Relaxed structures: bilayer CuC2S2O6F6

The layers stand free in vacuum.

One layer alone (2 C, 1 Cu, 6 F, 6 O and 2 S atoms), relaxed in r2SCAN+rVV10:
17
Lattice="4.7269 -0.0072 0 -2.4303 4.3004 0 0 0 32.4" pbc="T T F"
F -1.626 2.955 17.376
F 1.189 3.972 17.403
F 0.733 0.817 17.537
C 2.429 3.977 17.88
S 2.371 3.822 19.721
O 1.763 2.542 19.977
O 4.018 0.694 20.128
O -0.945 3.919 20.11
Cu 2.463 0.813 21.324
O 0.909 0.931 22.52
O 3.442 2.008 22.537
O 0.735 3.384 22.669
S 0.126 2.105 22.925
C 0.067 1.952 24.767
F 4.19 0.814 25.113
F 1.307 1.956 25.244
F -0.603 2.985 25.268
